Crystal record: Cu2Mn2Ga2Se5S (P1)

Cu2Mn2Ga2Se5S was modelled from CuMnGaS3 (Cm; itself a constructed crystal) by replacing 83.3% of the S by Se in an ordered pattern.

How was it computed?
We optimised the atoms and lattice with plane-wave PBEsol in VASP. We then ran r2SCAN (VASP) on the result. For comparison we relaxed it with the machine-learned potential PET-OMat-S.

Computing times, on virtual CPUs of a shared Intel Xeon server
Method | k-points | One run
PBEsol (VASP) | 6×6×6 | not given
r2SCAN (VASP) | 6×6×6 | not given
PET-OMat-S | n/a | under 1 s on 1 CPU
PBEsol+DMFT (w2dynamics) | 6×6×6 | 18 min on 16 CPUs
One run is the wall time to compute the 12-atom cell from scratch, at fixed geometry with those k-points, plus any analysis of its bands, orbitals and charges, which differs between methods. DMFT's k-points and times are for primitive cells, which can have fewer atoms, and one run covers its bands and all the iterations of its loop.

The formation energy's elemental references include antiferromagnetic fcc Mn and the S8 molecule. Bulk Cu2Mn2Ga2Se5S was computed with parallel spins. At its relaxed geometry under PBEsol, one antiparallel start ends about 95 meV per magnetic atom lower, so the moment, gap and stability given are not the ground state's.

What does the calculation predict?
Property | PBEsol | PET-OMat-S | r2SCAN
Band gap (eV) | 0.02 | n/a | 0.48
Formation energy (eV/atom) | −0.406 | −0.470 | n/a
Spin moment per atom (μB) | 0.83 | n/a | 0.83
Volume per atom (Å³) | 21.73 | 22.81 | n/a

The PBEsol gap is so narrow that the bands may be crossed or inverted. Dynamical mean-field theory (PBEsol+DMFT in w2dynamics; U = 6 eV and J = 0.76 eV on Mn d; a static U of 3 eV on S p and 3 eV on Se p) describes the paramagnet at 600 K. Such results depend on U and J, and a gap is typically 0.6 eV off. The paramagnet is an insulator, whose gap is set by a wide band with few states. It has a gap of about 0.9 eV and unscreened d moments of up to 4.8 μB.

What is known of its stability?
At 0 K, PET-OMat-S finds no imaginary vibration at the zone centre.

Where are the atoms?
The crystal is triclinic (P1). Its primitive cell in fractional coordinates:
a, b, c = 6.826, 6.838, 6.839 Å; α, β, γ = 99.73°, 80.47°, 60.06°
Se 0.7137 0.9717 0.871
Se 0.2115 0.4691 0.3711
Se 0.362 0.6355 0.8624
Se 0.041 0.2823 0.8758
Se 0.5399 0.7883 0.3792
S 0.8623 0.1286 0.3679
Mn 0.1447 0.1708 0.4876
Mn 0.6597 0.6718 0.9933
Cu 0.9971 0.0052 0.0218
Cu 0.5213 0.4815 0.494
Ga 0.3251 0.3478 0.9881
Ga 0.8269 0.8533 0.4874